Relaxed surfaces of CaLaLiWO6 (P21)

Miller indices refer to the conventional cell with roughly a = 5.5 Å, b = 5.7 Å, c = 7.8 Å, beta = 90.2°. A slab's termination, or an adsorbate's site, needn't be the most stable one. Unless it was free, the lattice is the bulk crystal's, which may come from another functional.

A (011) slab (6 Ca, 6 La, 6 Li, 36 O and 6 W atoms), relaxed in r2SCAN with the first 22 atoms held:
60
Lattice="5.5028 0 0 0.0452 9.6419 0 0 0 29.3288" pbc="T T F"
Li 4.15 3.457 12.343
Li 1.353 8.195 12.403
O 5.216 9.299 13.173
La 1.306 1.677 13.294
O 0.818 6.48 13.39
O 0.287 3.847 13.631
O 2.894 4.738 13.589
O 3.646 1.817 13.698
Ca 4.044 6.804 13.804
O 2.609 8.983 14.007
W 1.345 5.173 14.59
W 4.113 0.158 14.731
O 0.157 1.16 15.346
La 4.151 3.335 15.589
O 4.685 8.253 15.601
O 5.301 5.446 15.734
O 2.339 6.351 15.706
O 1.812 3.675 15.847
Ca 1.459 8.546 16.038
O 3.118 0.853 16.197
Li 4.15 6.783 16.926
Li 1.308 1.878 16.986
Li 1.203 4.908 8.411
O 5.406 6.201 8.602
O 0.731 3.196 8.8
La 1.362 8.13 8.955
O 0.271 0.506 9.087
O 2.905 1.455 9.072
O 3.626 8.118 9.171
O 2.727 5.52 9.329
Ca 4.049 3.374 9.495
W 1.326 1.852 9.907
W 4.205 6.48 10.063
O 0.187 7.551 10.814
La 4.128 0.042 11.031
O 4.772 4.959 10.989
O 5.277 2.138 11.139
O 2.311 3.019 11.128
O 1.785 0.318 11.22
Ca 1.53 5.202 11.517
O 3.149 7.089 11.554
O 5.242 2.952 17.754
La 1.275 5.045 17.871
O 0.818 0.118 18.017
Ca 4.061 0.426 18.249
O 3.649 5.121 18.197
O 0.275 7.144 18.27
O 2.899 8.051 18.264
O 2.626 2.59 18.389
W 4.058 3.453 19.28
W 1.362 8.509 19.373
O 0.056 4.462 19.921
La 4.138 6.616 20.018
O 4.605 1.894 20.181
Ca 1.326 2.325 20.208
O 2.238 0.192 20.336
O 5.175 8.743 20.282
O 1.878 7.073 20.455
O 2.936 4.055 20.587
Li 3.987 0.355 21.018

A (101) slab (6 Ca, 6 La, 6 Li, 36 O and 6 W atoms), relaxed in r2SCAN:
60
Lattice="5.6624 0 0 0 9.5752 0 0 0 29.0903" pbc="T T F"
Li 0.087 4.152 8.303
O 5.375 5.928 8.542
O 3.045 1.259 8.553
O 1.731 3.69 8.949
O 1.091 8.397 9.055
La 5.297 0.683 9.179
O 4.48 3.326 9.416
Ca 3.202 5.441 9.425
O 4.127 8.134 9.463
W 2.781 2.473 9.906
W 0.026 7.109 9.892
O 1.258 1.555 10.641
O 1.575 6.335 10.686
O 3.89 1.249 11.071
Ca 0.344 4.071 11.243
O 4.639 6.048 11.153
La 2.532 8.814 11.171
O 2.711 3.719 11.405
O 0.126 8.501 11.49
Li 5.645 0.815 12.435
Li 2.835 5.506 12.398
O 5.474 2.736 13.041
O 2.973 7.539 13.142
Ca 3.122 2.425 13.283
O 1.846 0.418 13.42
O 1.084 5.132 13.439
La 5.408 7.149 13.409
O 4.095 4.861 13.918
O 4.477 0.097 13.995
W 0.021 3.873 14.497
W 2.852 8.911 14.593
O 1.646 3.111 15.095
O 1.264 7.922 15.173
O 4.677 2.791 15.67
La 2.576 5.634 15.682
O 3.915 7.651 15.652
Ca 0.291 0.783 15.808
O 0.141 5.244 15.948
O 2.642 0.472 16.049
Li 2.814 2.393 16.655
Li 0.003 7.278 16.693
O 2.957 4.282 17.601
O 5.542 9.064 17.685
Ca 3.175 8.713 17.847
La 5.363 3.969 17.92
O 1.808 6.736 17.937
O 1.059 1.959 18.02
O 4.089 1.653 18.449
O 4.406 6.448 18.404
W 5.612 0.735 19.184
W 2.857 5.674 19.199
O 1.296 4.649 19.627
Ca 0.37 7.342 19.666
O 1.649 9.457 19.675
La 2.465 2.525 19.911
O 3.922 4.387 20.035
O 4.563 9.093 20.141
O 0.213 1.949 20.538
O 2.543 6.855 20.549
Li 2.919 8.631 20.787

A (011) slab (12 Ca, 12 La, 12 Li, 72 O and 12 W atoms), relaxed in r2SCAN with the first 44 atoms held:
120
Lattice="9.642 0 0 -0.0516 11.0056 0 0 0 29.3893" pbc="T T F"
Li 3.451 1.369 12.343
Li 3.425 6.872 12.343
Li 8.175 4.188 12.403
Li 8.15 9.691 12.403
O 9.298 0.331 13.173
O 9.272 5.834 13.173
La 1.657 4.204 13.294
La 1.632 9.707 13.294
O 6.458 4.716 13.39
O 6.432 10.218 13.39
O 4.725 2.631 13.589
O 3.823 5.234 13.631
O 4.699 8.134 13.589
O 3.797 10.736 13.631
O 1.808 1.865 13.698
O 1.783 7.368 13.698
Ca 6.797 1.491 13.804
Ca 6.771 6.994 13.804
O 8.969 2.936 14.007
O 8.944 8.439 14.007
W 5.153 4.182 14.59
W 5.127 9.685 14.59
W 0.151 1.391 14.731
W 0.126 6.894 14.731
O 1.135 5.351 15.346
O 1.109 10.854 15.346
O 8.249 0.856 15.601
La 3.329 1.367 15.589
O 8.223 6.359 15.601
La 3.303 6.87 15.589
O 5.445 0.228 15.734
O 6.336 3.193 15.706
O 5.419 5.731 15.734
O 6.31 8.696 15.706
O 3.658 3.708 15.847
O 3.632 9.211 15.847
Ca 8.527 4.084 16.038
Ca 8.501 9.587 16.038
O 0.841 2.388 16.197
O 0.816 7.891 16.197
Li 6.776 1.385 16.926
Li 6.751 6.888 16.926
Li 1.859 4.204 16.986
Li 1.833 9.706 16.986
Li 4.842 9.881 8.433
O 6.161 0.193 8.639
O 6.067 5.822 8.613
La 7.825 4.203 8.799
O 3.033 4.779 8.814
O 3.138 10.32 8.843
La 8.027 9.733 8.905
O 1.45 8.083 9.122
O 0.439 10.689 9.137
O 8.096 1.965 9.206
O 1.429 2.535 9.168
O 0.307 5.103 9.156
O 8.074 7.483 9.203
O 5.516 8.419 9.397
Ca 3.416 1.533 9.497
O 5.583 2.848 9.458
Ca 3.367 6.902 9.464
W 1.769 4.173 9.922
W 1.823 9.678 9.951
W 6.478 1.358 10.132
W 6.422 6.88 10.079
O 7.449 5.319 10.758
O 7.521 10.832 10.816
O 4.957 0.76 11.046
La 0.043 1.398 10.992
La -0.024 6.863 10.966
O 2.078 5.744 11.147
O 4.914 6.359 11.068
O 2.136 0.224 11.191
O 3.008 3.221 11.17
O 3.006 8.718 11.173
O 0.332 9.185 11.309
O 0.333 3.689 11.387
Ca 5.145 4.076 11.416
Ca 5.168 9.505 11.48
O 7.094 7.878 11.635
O 7.109 2.338 11.661
La 5.03 4.249 17.799
La 5.007 9.751 17.805
O 2.981 0.205 17.856
O 2.944 5.669 17.908
O 0.137 10.151 18.057
Ca 0.41 1.421 18.195
O 5.132 1.881 18.244
O 0.181 4.663 18.234
Ca 0.43 6.97 18.213
O 5.089 7.353 18.222
O 8.026 2.647 18.332
O 2.563 2.794 18.305
O 7.168 5.248 18.314
O 8.029 8.124 18.332
O 7.147 10.745 18.268
O 2.571 8.328 18.402
W 3.46 1.462 19.29
W 3.454 6.957 19.337
W 8.413 4.179 19.437
W 8.526 9.677 19.397
Ca 2.011 4.228 19.916
O 4.51 0.013 19.98
La 6.653 1.273 20.016
La 6.618 7.008 20.037
O 4.551 5.501 20.052
O 1.93 0.935 20.237
Ca 2.292 9.712 20.16
O 8.816 0.361 20.278
O 1.892 6.44 20.251
O 8.639 5.832 20.429
O 0.177 8.743 20.374
O 0.039 3.237 20.466
O 6.91 3.63 20.522
O 7.068 9.249 20.506
O 3.988 2.715 20.57
O 4.045 8.116 20.615
Li 5.166 4.044 20.996
Li 0.38 1.514 21.058
Li 0.319 6.989 21.06

A (10-1) slab (6 Ca, 6 La, 6 Li, 36 O and 6 W atoms), relaxed in r2SCAN:
60
Lattice="5.6624 0 0 0 9.5231 0 0 0 29.0541" pbc="T T F"
Li 2.648 4.086 8.242
O 0.912 4.675 8.478
O 1.953 0.011 8.608
O 3.923 5.217 8.915
La 2.544 7.152 9.145
O 4.582 0.547 9.151
Ca 0.33 2.299 9.218
O 2.679 2.614 9.289
O 0.158 7.239 9.251
W 2.925 0.87 9.891
W 5.566 5.434 9.854
O 5.433 3.785 10.767
O 3.002 8.592 10.817
O 1.589 5.787 10.896
O 1.294 1.143 11.043
La 5.448 8.742 11.187
Ca 3.154 3.968 11.284
O 4.556 6.201 11.355
O 3.924 1.48 11.506
Li 5.622 2.415 12.323
Li 2.94 7.137 12.449
O 1.128 8.058 13.033
O 1.77 3.393 13.089
Ca 0.346 5.514 13.113
La 2.586 0.755 13.323
O 4.168 8.422 13.369
O 4.437 3.75 13.495
O 0.184 0.923 13.857
O 2.634 5.818 13.949
W 2.856 4.071 14.493
W 0.024 8.544 14.561
O 5.465 6.796 15.106
O 3.016 2.168 15.197
O 1.606 8.865 15.559
La 5.417 2.336 15.731
O 1.337 4.192 15.685
Ca 3.177 7.101 15.941
O 3.959 4.557 16.021
O 4.602 9.222 15.965
Li 0.109 5.477 16.605
Li 2.791 0.676 16.731
O 1.093 1.611 17.548
O 1.725 6.414 17.699
Ca 0.323 8.647 17.77
La 2.617 3.873 17.867
O 4.125 1.949 18.011
O 0.171 4.022 18.237
O 4.42 6.828 18.158
O 2.602 8.829 18.287
W 0.094 2.222 19.163
W 2.735 7.18 19.2
O 5.51 0.477 19.765
Ca 3.162 0.792 19.836
O 2.989 5.376 19.803
O 1.75 2.545 19.904
La 5.376 5.462 19.909
O 1.091 7.398 20.139
O 4.784 3.08 20.446
O 3.743 7.939 20.576
Li 5.48 8.528 20.812

A (010) slab (4 Ca, 4 La, 4 Li, 24 O and 4 W atoms), relaxed in r2SCAN with the first 16 atoms held:
40
Lattice="5.5028 0 0 0.0452 7.8041 0 0 0 27.2827" pbc="T T F"
La 1.352 3.905 11.935
O 4.685 0.068 12.002
W 4.158 1.831 12.206
Li 4.195 5.905 12.21
O 3.691 3.781 12.344
Ca 1.459 0.049 12.527
O 0.202 2.281 13.292
O 0.333 5.463 13.482
O 3.164 1.533 13.8
O 2.939 6.209 13.971
La 4.196 3.899 14.766
O 0.863 7.736 14.833
Li 1.353 1.899 15.042
W 1.39 5.973 15.037
O 1.857 4.023 15.175
Ca 4.089 7.755 15.358
O 0.313 5.272 7.937
O 3.006 6.128 8.419
La 4.159 4.059 9.176
W 1.362 5.982 9.226
O 0.824 7.739 9.169
O 1.895 3.934 9.584
Li 1.256 1.75 9.749
Ca 4.091 7.524 9.867
O 5.297 5.515 10.483
O 5.155 2.328 10.587
O 2.327 6.23 10.981
O 2.612 1.539 11.11
O 5.339 5.526 16.137
O 5.261 2.348 16.239
O 2.601 1.678 16.655
O 2.321 6.251 16.688
La 1.31 3.718 17.477
Li 4.016 5.823 17.515
O 4.577 0.058 17.606
Ca 1.324 0.302 17.901
O 3.682 3.804 17.895
W 4.066 1.888 17.997
O 0.19 2.158 18.844
O 2.919 1.43 19.265
